Relaxed structures from a DFT study of an O vacancy holding one H in amorphous In-Ga-Zn oxide (In:Ga:Zn = 2:3:1)

They can include metastable forms and reference structures, such as a clean host or a free molecule. Learned potentials proposed many of the starting structures, and made any amorphous part.

A periodic cell (Ga36HIn24O101Zn12, charge +1), relaxed in HSE06:
174
Lattice="12.9819 0 0 0 12.9819 0 0 0 12.9819" pbc="T T T"
O 10.531 10.797 0.011
O 0.266 9.504 0.197
Ga 8.562 4.847 0.327
Ga 2.847 3.186 0.547
O 2.042 11.752 0.744
O 7.062 3.864 0.753
O 3.604 9.027 0.808
Ga 8.835 10.617 0.926
O 7.019 10.829 0.889
In 1.21 0.634 1.129
O 0.063 2.406 1.11
O 1.815 4.705 1.117
O 6.57 7.923 1.064
O 10.064 4.248 1.205
Ga 0.444 6.101 1.193
O 11.678 7.24 1.168
O 4.303 4.12 1.343
Ga 3.338 5.761 1.315
In 6.772 12.874 1.288
O 9.296 8.869 1.383
In 11.399 9.291 1.373
Zn 1.702 9.076 1.511
In 3.879 11.02 1.487
O 10.369 1.088 1.874
O 2.816 1.832 1.927
Ga 4.983 8.298 1.865
O 1.602 7.256 2.087
O 4.862 12.675 2.147
Ga 5.88 3.889 2.185
Ga 8.002 7.869 2.231
Ga 9.849 2.809 2.337
O 8.475 6.09 2.48
O 4.282 6.758 2.525
Ga 12.812 3.371 2.597
O 12.528 5.172 2.555
In 10.617 6.142 2.568
O 9.742 11.175 2.563
Ga 4.204 1.2 2.941
O 7.974 0.34 2.997
O 5.732 2.233 3.05
O 5.042 9.762 2.958
O 12.624 9.889 3.028
O 2.509 10.319 3.138
O 0.825 12.93 3.143
Ga 9.786 12.889 3.154
O 8.331 3.109 3.385
Ga 0.934 11.138 3.545
O 11.218 3.046 3.595
O 6.145 4.996 3.59
O 10.787 7.881 3.911
O 7.946 8.746 3.854
O 0.945 2.85 3.987
Zn 1.593 7.147 3.981
Ga 7.174 1.611 4.07
Ga 7.959 4.868 4.061
Zn 9.359 10.039 4.108
Ga 1.535 1.158 4.361
O 2.413 5.441 4.365
Ga 3.934 9.751 4.425
In 4.413 6.134 4.505
O 3.375 1.051 4.592
O 9.806 5.368 4.568
Ga 12.081 9.005 4.626
O 10.614 0.078 4.802
O 6.018 0.198 4.844
O 3.238 8.085 4.895
Ga 11.06 4.122 5.083
Ga 1.32 4.254 5.136
O 6.047 7.228 5.367
O 0.388 7.914 5.37
O 10.883 10.191 5.422
O 0.645 10.946 5.373
Zn 9.851 7.17 5.456
Ga 7.085 8.731 5.488
O 12.615 4.945 5.606
O 5.695 10.037 5.571
O 8.235 10.849 5.704
Ga 6.641 11.707 5.723
Zn 12.054 12.043 5.75
O 7.823 1.892 5.818
O 0.884 0.488 5.95
O 7.471 4.679 5.939
O 3.183 10.595 6.053
In 9.704 1.242 6.218
In 4.731 0.937 6.323
O 4.575 5.248 6.416
O 10.476 3.133 6.51
Ga 1.909 11.94 6.503
O 1.963 3.5 6.647
Ga 6.299 5.924 6.616
O 8.475 8.028 6.565
In 2.072 8.598 6.568
Ga 7.26 3.179 7.067
In 9.764 10.803 7.138
In 12.689 6.389 7.184
O 10.848 7.194 7.19
O 5.811 12.207 7.329
O 3.075 0.345 7.406
O 5.551 2.476 7.419
O 1.735 6.497 7.497
In 4.755 10.232 7.558
In 1.412 1.811 7.674
O 9.461 12.835 7.674
In 3.12 4.935 7.804
O 11.746 11.495 7.771
O 12.318 1.551 7.895
Ga 11.378 3.129 8.127
O 3.627 8.509 8.106
O 0.672 8.868 8.149
Ga 9.388 7.759 8.181
O 6.525 6.301 8.328
O 1.488 11.596 8.274
O 6.387 9.22 8.382
O 12.217 4.683 8.54
O 8.037 3.596 8.619
Ga 0.08 10.509 8.703
O 9.518 9.567 8.837
In 11.073 0.202 8.999
O 2.994 3.335 9.076
Zn 4.823 2.612 9.232
O 4.139 11.263 9.268
Zn 5.744 12.527 9.275
Ga 2.746 12.683 9.286
O 10.391 2.226 9.363
In 2.071 7.673 9.382
In 5.338 7.663 9.364
O 1.632 1.185 9.647
O 9.069 6.681 9.635
Zn 7.614 9.851 9.642
O 3.702 6.182 9.671
In 7.434 5.148 9.809
O 4.478 0.827 10.043
O 0.477 6.615 10.188
Ga 12.75 4.957 10.284
O 12.436 10.683 10.423
O 7.041 11.654 10.398
O 5.66 3.882 10.533
O 10.032 12.254 10.606
Ga 2.158 2.7 10.681
O 7.885 1.506 10.82
Ga 9.386 2.612 10.797
In 10.395 10.1 10.939
Ga 3.689 10.431 10.885
O 0.432 3.429 10.994
O 6.182 6.457 11.002
O 2.36 9.033 10.982
O 5.09 9.087 11.046
O 2.428 11.9 11.008
Ga 8.293 12.75 11.123
Ga 4.394 5.227 11.189
Ga 9.968 6.79 11.237
O 11.143 5.245 11.308
O 11.115 8.185 11.305
O 8.444 4.05 11.489
O 8.16 9.352 11.455
O 3.269 3.811 11.752
In 6.608 2.747 11.985
Zn 6.398 10.398 12.044
In 0.73 11.246 12.048
In 3.961 0.321 12.053
O 10.571 1.99 12.078
In 0.046 7.598 12.078
Zn 3.694 8.09 12.101
H 11.113 4.841 12.186
Zn 7.199 7.655 12.178
Zn 12.431 2.355 12.26
O 2.349 1.616 12.384
O 4.624 11.346 12.37
O 3.899 6.327 12.626
O 8.789 6.514 12.598
O 12.69 0.033 12.657
O 5.718 1.161 12.918
In 10.646 0.081 12.961
O 8.56 12.68 12.969

A periodic cell (Ga36HIn24O101Zn12, charge +1), relaxed in r2SCAN:
174
Lattice="12.9819 0 0 0 12.9819 0 0 0 12.9819" pbc="T T T"
Ga 8.575 4.757 0.286
O 0.34 9.491 0.262
Ga 2.865 3.236 0.507
O 2.288 12.041 0.579
O 7.014 3.845 0.739
O 3.599 8.999 0.81
Ga 8.819 10.589 0.929
O 7.007 10.823 0.895
In 1.093 0.765 1.034
O 12.827 2.501 1.023
O 6.567 7.898 1.042
O 1.714 4.668 1.096
Ga 0.339 6.109 1.17
O 11.697 7.27 1.212
O 10.044 4.214 1.255
In 6.777 12.891 1.272
O 4.232 4.223 1.423
O 9.273 8.829 1.394
In 11.384 9.331 1.362
In 3.903 11.028 1.465
Zn 1.726 9.014 1.586
Ga 3.123 5.754 1.686
O 10.357 1.074 1.882
O 2.789 1.875 1.876
Ga 5.01 8.323 1.861
O 1.65 7.148 2.092
Ga 5.855 3.927 2.192
O 4.887 12.672 2.173
Ga 7.97 7.857 2.259
Ga 9.831 2.776 2.384
O 8.437 6.086 2.537
Ga 12.764 3.389 2.578
O 12.496 5.201 2.591
In 10.568 6.159 2.572
O 4.343 6.792 2.556
O 9.761 11.133 2.563
Ga 4.18 1.217 2.884
O 5.05 9.797 2.937
O 7.973 0.326 3.011
O 5.721 2.244 3.023
O 12.634 9.866 3.024
O 2.477 10.32 3.069
O 0.816 12.941 3.067
Ga 9.786 12.857 3.149
O 8.316 3.106 3.427
Ga 0.908 11.16 3.521
O 11.214 3.021 3.63
O 6.14 4.991 3.638
O 0.954 2.852 3.917
O 10.735 7.928 3.933
O 7.904 8.758 3.868
Zn 1.566 7.136 4.016
Ga 7.162 1.616 4.071
Ga 7.962 4.871 4.101
Zn 9.395 9.956 4.086
O 2.477 5.411 4.176
Ga 1.527 1.153 4.307
Ga 3.954 9.778 4.414
O 3.366 1.05 4.549
In 4.469 6.187 4.549
O 9.826 5.381 4.585
Ga 12.072 9.022 4.633
O 10.605 0.062 4.804
O 6.015 0.202 4.831
O 3.225 8.103 4.861
Ga 11.094 4.141 5.085
Ga 1.376 4.254 5.051
O 6.068 7.288 5.442
O 0.376 7.903 5.354
O 10.876 10.21 5.428
O 0.63 10.935 5.353
Zn 9.849 7.163 5.491
O 5.66 10.071 5.546
O 12.679 4.955 5.555
Ga 7.125 8.801 5.56
Ga 6.646 11.729 5.732
O 7.806 1.879 5.843
O 8.178 10.735 5.762
Zn 12.053 12.065 5.752
O 0.87 0.488 5.901
O 7.497 4.691 5.988
O 3.167 10.619 6.015
In 9.724 1.267 6.221
In 4.723 0.966 6.3
O 4.603 5.286 6.445
O 10.441 3.193 6.51
O 2.049 3.492 6.547
In 2.065 8.653 6.54
Ga 1.898 11.963 6.479
O 8.48 7.98 6.621
Ga 6.343 5.956 6.657
Ga 7.271 3.167 7.103
In 12.718 6.397 7.159
O 10.864 7.189 7.212
In 9.765 10.791 7.16
O 5.813 12.243 7.338
O 3.058 0.373 7.388
O 5.533 2.503 7.435
O 1.778 6.508 7.433
In 4.758 10.26 7.533
In 1.404 1.855 7.65
O 9.462 12.831 7.669
O 12.293 1.554 7.782
In 3.123 4.916 7.8
O 11.761 11.492 7.773
Ga 11.387 3.145 8.102
O 3.624 8.529 8.087
O 0.647 8.857 8.107
Ga 9.408 7.711 8.239
O 1.506 11.573 8.247
O 6.396 9.204 8.325
O 6.534 6.292 8.392
O 12.29 4.673 8.463
O 8.101 3.566 8.647
Ga 0.09 10.501 8.705
O 9.525 9.541 8.872
In 11.105 0.206 8.992
O 2.906 3.295 9.058
Zn 4.741 2.546 9.227
O 4.148 11.263 9.243
O 10.425 2.215 9.339
In 2.065 7.685 9.338
In 5.311 7.667 9.341
Zn 5.729 12.549 9.308
Ga 2.738 12.715 9.268
O 1.54 1.167 9.627
Zn 7.599 9.825 9.615
O 3.691 6.167 9.661
O 9.076 6.635 9.696
In 7.449 5.125 9.84
O 4.392 0.792 10.069
Ga 12.669 5.01 10.25
O 0.48 6.652 10.157
O 5.666 3.814 10.444
O 12.458 10.596 10.436
O 7.052 11.625 10.36
O 10.062 12.252 10.611
O 7.821 1.462 10.73
Ga 9.309 2.605 10.689
Ga 2.037 2.702 10.69
Ga 3.687 10.419 10.836
In 10.396 10.047 10.93
O 2.401 11.867 10.944
O 0.402 3.526 11.023
O 2.319 9.037 10.975
O 5.046 9.016 11.007
Ga 4.473 5.184 11.11
O 6.063 6.37 11.116
Ga 8.302 12.728 11.094
Ga 10.092 6.572 11.285
O 11.091 8.118 11.344
O 11.208 5.098 11.372
O 8.069 9.306 11.445
O 8.372 4.003 11.476
O 3.292 3.862 11.721
In 6.558 2.679 11.96
In 0.052 7.63 12.036
Zn 6.411 10.374 12.032
In 3.802 0.243 12.146
O 10.449 2.058 12.06
Zn 3.674 8.118 12.095
In 0.774 11.191 12.059
Zn 7.26 7.607 12.174
O 2.279 1.706 12.345
O 4.652 11.274 12.312
Zn 11.952 3.206 12.379
H 2.604 5.952 12.354
O 3.476 6.291 12.63
O 8.799 6.444 12.601
In 10.655 0.162 12.913
O 5.621 1.136 12.919
O 8.551 12.706 12.948
O 12.645 12.745 12.858
O 10.476 10.749 12.964

A periodic cell (Ga36HIn24O101Zn12, charge +1), relaxed in HSE06:
174
Lattice="12.9819 0 0 0 12.9819 0 0 0 12.9819" pbc="T T T"
Ga 8.582 4.743 0.261
O 0.344 9.496 0.25
Ga 2.87 3.248 0.514
O 2.293 12.046 0.569
O 7.018 3.84 0.723
O 3.617 9.01 0.814
Ga 8.829 10.596 0.931
O 7.021 10.836 0.879
In 1.117 0.765 1.03
O 12.86 2.495 1.031
O 1.727 4.68 1.102
O 6.571 7.904 1.067
Ga 0.343 6.123 1.177
O 10.024 4.218 1.261
O 11.694 7.278 1.253
In 11.394 9.324 1.347
In 6.774 12.883 1.26
O 4.242 4.235 1.413
O 9.282 8.846 1.417
In 3.89 11.037 1.468
Ga 3.142 5.776 1.643
Zn 1.735 9.007 1.565
O 10.347 1.086 1.882
O 2.797 1.881 1.871
Ga 5.013 8.334 1.879
O 1.655 7.15 2.098
Ga 5.86 3.927 2.179
O 4.883 12.678 2.155
Ga 7.98 7.868 2.272
Ga 9.828 2.789 2.389
Ga 12.776 3.389 2.58
O 12.487 5.191 2.571
O 8.455 6.111 2.579
In 10.573 6.16 2.593
O 4.33 6.804 2.566
O 9.733 11.155 2.568
Ga 4.181 1.218 2.877
O 5.023 9.812 2.946
O 7.959 0.349 2.983
O 5.71 2.253 3.026
O 12.595 9.887 3.028
O 2.456 10.316 3.058
O 0.836 12.944 3.059
Ga 9.766 12.873 3.142
O 8.31 3.112 3.42
Ga 0.894 11.161 3.51
O 11.221 3.022 3.618
O 6.139 4.997 3.617
O 0.961 2.854 3.923
O 7.894 8.772 3.874
Zn 1.583 7.132 4.024
O 10.73 7.912 3.96
Ga 7.151 1.619 4.058
Ga 7.957 4.875 4.095
Zn 9.384 9.969 4.087
O 2.476 5.413 4.236
Ga 1.533 1.153 4.304
Ga 3.935 9.775 4.421
O 3.372 1.051 4.54
In 4.471 6.172 4.545
O 9.829 5.356 4.6
Ga 12.06 9.017 4.629
O 10.574 0.07 4.8
O 6.029 0.191 4.841
O 3.223 8.104 4.874
Ga 11.096 4.118 5.085
Ga 1.373 4.244 5.072
O 0.621 10.97 5.339
O 6.059 7.283 5.439
O 0.378 7.92 5.351
O 10.868 10.206 5.434
Zn 9.849 7.137 5.508
O 12.671 4.946 5.555
Ga 7.122 8.79 5.561
O 5.65 10.057 5.558
Ga 6.633 11.707 5.738
Zn 12.02 12.046 5.745
O 7.8 1.899 5.82
O 8.167 10.722 5.783
O 0.88 0.511 5.902
O 7.468 4.701 5.972
O 3.149 10.612 6.02
In 9.686 1.256 6.215
In 4.72 0.942 6.289
O 4.591 5.295 6.45
O 10.484 3.137 6.501
In 2.062 8.636 6.546
Ga 1.885 11.967 6.478
O 2.013 3.5 6.589
O 8.471 7.96 6.629
Ga 6.329 5.965 6.664
Ga 7.237 3.176 7.075
In 12.707 6.367 7.156
O 10.875 7.187 7.224
In 9.759 10.775 7.163
O 5.799 12.223 7.333
O 3.064 0.365 7.376
O 5.52 2.48 7.406
O 1.753 6.508 7.45
In 4.745 10.244 7.534
In 1.407 1.833 7.646
O 9.457 12.815 7.645
In 3.113 4.933 7.799
O 11.741 11.483 7.78
O 12.317 1.538 7.858
Ga 11.391 3.12 8.113
O 3.617 8.52 8.085
O 0.676 8.89 8.115
Ga 9.412 7.705 8.24
O 1.48 11.618 8.247
O 6.375 9.205 8.346
O 6.51 6.29 8.399
O 12.264 4.666 8.467
O 8.053 3.58 8.614
Ga 0.092 10.519 8.708
O 9.524 9.533 8.869
In 11.072 0.198 8.978
O 2.957 3.343 9.078
Zn 4.756 2.54 9.213
O 4.133 11.254 9.235
O 10.373 2.202 9.309
In 2.058 7.698 9.342
In 5.303 7.669 9.349
Zn 5.729 12.523 9.302
Ga 2.747 12.718 9.266
O 1.602 1.202 9.619
Zn 7.602 9.82 9.621
O 3.687 6.188 9.668
O 9.073 6.627 9.689
In 7.444 5.118 9.827
O 4.411 0.781 10.065
O 0.475 6.664 10.148
Ga 12.669 5.022 10.243
O 12.463 10.597 10.439
O 7.062 11.627 10.365
O 5.676 3.801 10.458
O 10.061 12.231 10.592
Ga 9.338 2.589 10.719
Ga 2.073 2.73 10.685
O 7.853 1.456 10.768
Ga 3.684 10.422 10.835
In 10.414 10.043 10.933
O 2.394 11.868 10.941
O 0.429 3.546 11.004
O 2.335 9.037 10.97
O 5.049 9.021 11.005
Ga 4.478 5.179 11.09
O 6.061 6.36 11.111
Ga 8.317 12.716 11.104
Ga 10.087 6.57 11.275
O 11.086 8.116 11.348
O 11.214 5.109 11.36
O 8.064 9.297 11.448
O 8.388 3.994 11.46
O 3.298 3.882 11.733
O 10.511 2.037 12.041
In 6.569 2.671 11.956
In 0.041 7.606 12.037
Zn 6.407 10.377 12.027
In 3.812 0.244 12.131
Zn 3.681 8.129 12.097
In 0.771 11.199 12.059
Zn 7.257 7.598 12.187
O 2.31 1.716 12.342
H 2.605 5.966 12.349
O 4.641 11.28 12.308
Zn 12.021 3.174 12.364
O 3.47 6.304 12.633
O 8.797 6.432 12.592
In 10.669 0.164 12.935
O 5.643 1.122 12.901
O 12.651 12.744 12.873
O 10.485 10.737 12.964
O 8.581 12.696 12.951

A periodic cell (Ga36HIn24O101Zn12, charge +1), relaxed in r2SCAN:
174
Lattice="12.9819 0 0 0 12.9819 0 0 0 12.9819" pbc="T T T"
O 0.337 9.303 0.005
O 10.469 10.808 0.031
Ga 8.578 4.78 0.345
Ga 2.797 3.179 0.516
O 7.014 3.856 0.76
O 3.569 8.991 0.762
O 1.979 11.725 0.795
O 1.706 4.768 0.906
O 7.073 10.832 0.888
O 6.601 7.932 1.037
In 11.421 9.001 1.014
Ga 8.873 10.565 1.035
In 1.08 0.681 1.064
O 12.867 2.479 1.103
O 11.83 6.92 1.102
O 10.041 4.188 1.325
Ga 3.26 5.815 1.272
In 6.775 12.89 1.274
O 4.182 4.147 1.389
O 9.344 8.791 1.433
Ga 0.371 5.933 1.453
Zn 1.661 9.026 1.472
In 3.853 11.001 1.467
Ga 4.991 8.29 1.808
O 10.365 1.077 1.938
O 2.715 1.853 1.919
O 1.642 7.163 1.994
O 4.827 12.689 2.095
Ga 5.806 3.892 2.173
Ga 7.987 7.833 2.258
Ga 9.748 2.75 2.436
O 8.433 6.057 2.522
O 4.28 6.762 2.483
In 10.581 6.052 2.595
O 9.688 11.178 2.632
Ga 12.632 3.2 2.725
O 12.507 5.037 2.829
O 12.701 9.746 2.823
Ga 4.132 1.196 2.902
O 5.063 9.76 2.899
O 7.942 0.376 3.012
O 5.656 2.238 3.054
O 2.519 10.281 3.12
O 0.739 12.917 3.098
Ga 9.745 12.881 3.21
O 8.228 3.113 3.427
Ga 0.907 11.102 3.418
O 6.097 4.99 3.59
O 11.08 2.944 3.769
Zn 1.654 7.154 3.939
O 10.822 7.817 3.861
O 7.962 8.723 3.874
O 0.878 2.774 4.027
Ga 7.112 1.623 4.102
Ga 7.913 4.878 4.092
Zn 9.398 9.976 4.105
O 2.413 5.411 4.295
Ga 1.486 1.084 4.36
Ga 3.968 9.747 4.388
In 4.442 6.13 4.48
Ga 12.129 8.983 4.499
O 3.325 0.97 4.563
O 9.777 5.374 4.602
O 5.977 0.201 4.835
O 3.281 8.059 4.846
O 10.581 0.057 4.854
Ga 1.305 4.239 5.097
Ga 11.031 4.161 5.181
O 0.425 7.888 5.302
O 0.612 10.891 5.264
O 6.102 7.243 5.36
Zn 9.847 7.215 5.44
O 10.918 10.14 5.378
Ga 7.117 8.773 5.537
O 5.677 10.061 5.531
O 12.631 4.901 5.697
O 8.213 10.814 5.713
Ga 6.644 11.731 5.723
Zn 12.051 12.016 5.695
O 7.808 1.863 5.862
O 0.825 0.412 5.95
O 7.449 4.655 5.955
O 3.156 10.556 6.03
In 4.686 0.947 6.32
In 9.749 1.314 6.263
O 4.602 5.292 6.423
O 2.069 3.412 6.527
In 2.108 8.558 6.53
Ga 1.87 11.884 6.467
O 10.424 3.242 6.645
Ga 6.329 5.95 6.628
O 8.541 8.115 6.605
Ga 7.247 3.163 7.106
In 9.773 10.774 7.128
In 12.694 6.426 7.218
O 10.816 7.13 7.159
O 5.795 12.226 7.326
O 3.032 0.308 7.394
O 5.501 2.5 7.441
O 1.766 6.42 7.498
In 4.737 10.243 7.529
In 1.413 1.813 7.671
O 9.484 12.833 7.673
O 12.303 1.612 7.827
In 3.147 4.816 7.758
O 11.755 11.454 7.789
O 3.688 8.454 8.062
O 0.711 8.769 8.115
Ga 11.447 3.227 8.21
O 6.722 6.39 8.301
Ga 9.432 7.713 8.251
O 6.402 9.246 8.304
O 1.486 11.502 8.251
O 12.364 4.755 8.628
Ga 0.073 10.414 8.65
O 8.052 3.589 8.652
O 9.52 9.562 8.88
In 11.098 0.238 8.984
O 2.877 3.231 9.059
Zn 4.759 2.596 9.264
In 2.229 7.504 9.333
In 5.423 7.655 9.344
O 4.126 11.259 9.251
Zn 5.73 12.544 9.27
Ga 2.709 12.648 9.271
O 10.455 2.257 9.402
O 1.529 1.092 9.648
O 3.838 6.069 9.577
H 11.994 7.631 9.603
Zn 7.577 9.885 9.59
In 7.502 5.186 9.832
O 9.184 6.683 9.768
O 4.425 0.806 10.034
Ga 12.822 5.069 10.427
O 12.485 10.365 10.444
O 7.039 11.666 10.376
O 5.651 3.885 10.492
O 10.051 12.269 10.608
O 7.831 1.521 10.699
Ga 2.021 2.621 10.709
O 1.017 6.462 10.731
Ga 9.34 2.632 10.754
O 2.315 8.999 10.886
Ga 3.677 10.41 10.855
O 6.238 6.48 10.998
O 5.05 9.072 11.003
In 10.187 10.095 10.979
O 2.411 11.86 11.012
O 0.384 3.429 11.051
In 12.915 8.262 11.105
Ga 8.283 12.792 11.097
Ga 4.371 5.165 11.17
Ga 10.165 6.61 11.392
O 8.078 9.362 11.422
O 8.409 4.048 11.506
O 11.331 5.194 11.489
O 3.272 3.719 11.724
O 10.897 8.287 11.832
In 6.594 2.741 11.957
Zn 3.662 8.065 12.046
In 3.941 0.309 12.061
O 10.434 2.076 12.144
Zn 6.404 10.385 12.054
In 0.736 11.224 12.089
Zn 7.307 7.614 12.17
O 2.284 1.563 12.386
Zn 12 3.122 12.423
O 4.628 11.319 12.359
O 3.896 6.306 12.576
O 8.839 6.46 12.68
O 12.62 12.84 12.734
O 5.678 1.18 12.912
O 8.517 12.822 12.936
In 10.62 0.156 12.966

A periodic cell (Ga36HIn24O101Zn12, charge +1), relaxed in HSE06:
174
Lattice="12.9819 0 0 0 12.9819 0 0 0 12.9819" pbc="T T T"
In 10.629 0.145 0.002
O 10.469 10.803 0.031
Ga 8.587 4.771 0.315
Ga 2.796 3.177 0.525
O 7.019 3.858 0.745
O 3.581 8.998 0.771
O 1.975 11.703 0.796
O 1.715 4.783 0.918
O 7.08 10.845 0.875
In 11.418 8.994 1.005
Ga 8.876 10.569 1.036
In 1.109 0.66 1.067
O 12.908 2.457 1.112
O 11.829 6.928 1.123
O 6.602 7.939 1.061
O 10.019 4.196 1.333
Ga 3.278 5.806 1.262
In 6.777 12.887 1.265
O 4.189 4.14 1.386
O 9.35 8.803 1.445
Ga 0.376 5.947 1.467
Zn 1.663 9.03 1.454
In 3.848 11.005 1.473
Ga 4.99 8.294 1.825
O 10.355 1.085 1.933
O 2.725 1.846 1.917
O 1.627 7.182 2.008
O 4.829 12.689 2.081
Ga 5.815 3.884 2.163
Ga 7.997 7.843 2.271
Ga 9.745 2.758 2.436
O 4.265 6.765 2.486
In 10.581 6.045 2.601
O 8.446 6.079 2.559
O 9.666 11.191 2.634
Ga 12.647 3.195 2.721
O 12.498 5.026 2.809
O 12.679 9.758 2.837
Ga 4.14 1.192 2.9
O 5.043 9.764 2.914
O 7.937 0.387 2.992
O 5.657 2.237 3.052
O 2.512 10.282 3.121
O 0.766 12.911 3.097
Ga 9.736 12.893 3.202
O 8.225 3.112 3.422
Ga 0.901 11.096 3.425
O 6.093 4.987 3.573
O 11.091 2.941 3.75
Zn 1.659 7.159 3.95
O 10.822 7.787 3.876
O 7.955 8.737 3.882
O 0.889 2.774 4.026
Ga 7.108 1.617 4.094
Ga 7.907 4.875 4.087
Zn 9.37 10.014 4.127
O 2.407 5.41 4.313
Ga 1.499 1.083 4.357
Ga 3.947 9.742 4.396
In 4.434 6.112 4.472
Ga 12.108 8.97 4.495
O 3.338 0.978 4.56
O 9.776 5.344 4.611
O 10.571 0.066 4.845
O 5.993 0.189 4.847
O 3.275 8.057 4.863
Ga 1.304 4.231 5.104
Ga 11.035 4.138 5.173
O 0.425 7.909 5.305
O 0.619 10.923 5.27
O 6.084 7.22 5.351
Zn 9.844 7.187 5.447
O 10.915 10.137 5.383
Ga 7.104 8.736 5.532
O 5.688 10.039 5.549
O 12.626 4.9 5.681
O 8.231 10.838 5.727
Ga 6.641 11.707 5.73
Zn 12.041 12.012 5.693
O 7.808 1.875 5.846
O 7.421 4.652 5.941
O 0.842 0.434 5.952
O 3.157 10.554 6.035
In 4.693 0.924 6.314
In 9.722 1.298 6.252
O 4.574 5.28 6.415
In 2.099 8.556 6.538
Ga 1.871 11.892 6.47
O 10.468 3.188 6.63
O 2.029 3.43 6.563
Ga 6.299 5.934 6.626
O 8.522 8.082 6.605
Ga 7.227 3.163 7.09
In 9.781 10.778 7.132
In 12.684 6.395 7.211
O 10.831 7.145 7.159
O 5.787 12.203 7.322
O 3.042 0.306 7.387
O 5.502 2.471 7.423
O 1.741 6.43 7.515
In 4.732 10.226 7.535
In 1.421 1.798 7.668
O 9.491 12.832 7.661
In 3.127 4.838 7.761
O 11.748 11.455 7.798
O 12.332 1.596 7.896
O 3.677 8.451 8.06
O 0.739 8.802 8.129
Ga 11.454 3.204 8.215
Ga 9.444 7.723 8.242
O 6.659 6.362 8.303
O 6.38 9.238 8.332
O 1.47 11.541 8.252
O 8.014 3.603 8.633
O 12.346 4.746 8.623
Ga 0.078 10.432 8.658
O 9.514 9.568 8.867
In 11.079 0.236 8.978
O 2.916 3.273 9.071
O 4.116 11.253 9.249
Zn 4.774 2.597 9.251
In 2.218 7.527 9.336
Zn 5.729 12.526 9.265
Ga 2.716 12.649 9.271
O 10.429 2.253 9.387
In 5.413 7.653 9.357
O 1.586 1.123 9.642
O 3.821 6.093 9.593
H 11.975 7.684 9.586
Zn 7.579 9.887 9.59
O 9.168 6.692 9.746
In 7.493 5.189 9.819
O 4.448 0.803 10.034
Ga 12.806 5.082 10.418
O 12.492 10.379 10.45
O 7.048 11.674 10.379
O 5.648 3.884 10.514
O 10.048 12.255 10.591
O 7.857 1.524 10.728
Ga 2.049 2.642 10.701
O 0.986 6.488 10.708
Ga 9.366 2.626 10.776
O 2.329 8.998 10.895
Ga 3.672 10.414 10.858
O 0.405 3.448 11.034
O 6.25 6.488 10.987
O 5.052 9.083 11.008
In 10.178 10.097 10.985
O 2.404 11.861 11.009
In 12.895 8.278 11.095
Ga 8.294 12.789 11.102
Ga 4.357 5.162 11.164
Ga 10.149 6.623 11.368
O 8.086 9.371 11.421
O 8.42 4.042 11.493
O 11.315 5.223 11.453
O 3.263 3.729 11.739
O 10.887 8.295 11.823
In 3.96 0.318 12.045
In 6.603 2.741 11.953
Zn 6.4 10.399 12.047
O 10.482 2.05 12.131
Zn 3.679 8.071 12.055
In 0.736 11.227 12.089
Zn 7.304 7.615 12.181
O 2.309 1.561 12.389
Zn 12.082 3.03 12.404
O 4.613 11.331 12.36
O 3.906 6.305 12.572
O 8.836 6.455 12.667
O 12.627 12.833 12.755
O 5.702 1.171 12.896
O 8.537 12.812 12.936
O 0.323 9.309 12.977
